Relaxed surfaces of CuAsSSi (P3m1)

Miller indices refer to the conventional cell with roughly a = 3.8 Å, c = 6.3 Å. A slab's termination, or an adsorbate's site, needn't be the most stable one. Unless it was free, the lattice is the bulk crystal's, which may come from another functional.

A (0001) slab (3 As, 3 Cu, 3 S and 3 Si atoms), relaxed in r2SCAN with the first 4 atoms held:
12
Lattice="3.75 0 0 -1.875 3.2476 0 0 0 30.5618" pbc="T T F"
Cu 0 0 13.332
S 0 2.165 14.076
Si 0 2.165 16.188
As 0 0 17.23
Cu 0 0 7.567
S 0 2.165 7.787
Si 0 2.165 9.957
As 0 0 10.973
Cu 0 0 19.628
S 0 2.165 20.313
Si 0 2.165 22.473
As 0 0 23.521

A (11-20) slab (7 As, 7 Cu, 7 S and 7 Si atoms), relaxed in r2SCAN:
28
Lattice="6.2619 0 0 0 6.4951 0 0 0 25.3899" pbc="T T F"
S 0.773 4.218 6.802
As 3.858 0.063 6.98
Si 2.649 4.689 7.491
Cu 6.046 6 7.747
Cu 0.01 3.363 8.815
Si 2.876 1.045 8.888
S 0.743 1.149 8.92
As 3.874 3.25 8.92
As 3.874 0.027 10.821
Cu 6.25 0.016 10.776
S 0.748 4.328 10.796
Si 2.872 4.346 10.828
S 0.717 1.074 12.695
Si 2.834 1.08 12.695
As 3.889 3.246 12.695
Cu 6.261 3.257 12.695
As 3.874 0.027 14.569
Cu 6.25 0.016 14.614
S 0.748 4.328 14.594
Si 2.872 4.346 14.562
Si 2.876 1.045 16.501
S 0.743 1.149 16.47
As 3.874 3.25 16.47
Cu 0.01 3.363 16.575
Cu 6.046 6 17.643
Si 2.649 4.689 17.899
As 3.858 0.063 18.409
S 0.773 4.218 18.588

A (10-13) slab (7 As, 7 Cu, 7 S and 7 Si atoms), relaxed in r2SCAN with the first 12 atoms held:
28
Lattice="3.75 0 0 1.875 11.5815 0 0 0 27.9545" pbc="T T F"
S 3.75 5.591 11.793
Si 1.875 9.465 11.814
As 3.75 10.939 12.105
Cu 3.75 3.367 12.338
S 1.875 2.859 13.549
Si 3.75 6.733 13.57
As 1.875 8.207 13.861
Cu 1.875 0.636 14.094
S 3.75 0.127 15.305
Si 1.875 4.001 15.326
As 3.75 5.475 15.617
Cu 1.875 9.485 15.849
S 3.75 11.166 8.049
Cu 3.75 0.536 8.693
Cu 3.75 9.287 9.151
S 1.875 8.381 9.945
Si 1.875 0.834 10.167
As 3.75 2.357 10.192
Cu 1.875 6.445 10.988
Si 3.75 1.343 17.057
S 3.75 8.981 17.056
As 1.875 2.811 17.395
Cu 3.75 6.744 17.628
Si 3.75 10.253 18.766
S 1.875 6.233 18.861
As 3.75 0.128 19.12
Si 1.875 7.76 20.214
As 3.75 9.017 20.88

A (10-12) slab (7 As, 7 Cu, 7 S and 7 Si atoms), relaxed in r2SCAN with the first 15 atoms held:
28
Lattice="3.75 0 0 0 9.0221 0 0 0 30.4718" pbc="T T F"
Cu 0 4.323 11.578
As 1.875 0.344 12.13
Si 0 7.864 12.132
S 1.875 4.06 12.865
Cu 1.875 1.985 13.832
Si 1.875 5.526 14.386
As 0 7.028 14.384
S 0 1.722 15.119
Cu 0 8.669 16.086
Si 0 3.188 16.64
As 1.875 4.69 16.638
S 1.875 8.406 17.373
Cu 1.875 6.331 18.34
Si 1.875 0.85 18.894
As 0 2.352 18.892
S 1.875 8.758 8.189
Cu 0 0.822 8.562
Cu 1.875 7.112 9.631
As 0 2.906 9.664
Si 1.875 1.402 9.95
S 0 6.382 10.594
S 0 6.06 19.625
Cu 0 3.979 20.622
Si 0 7.606 21.083
As 1.875 0.086 21.153
S 1.875 3.724 21.919
Si 1.875 5.452 23.01
As 0 6.824 23.396
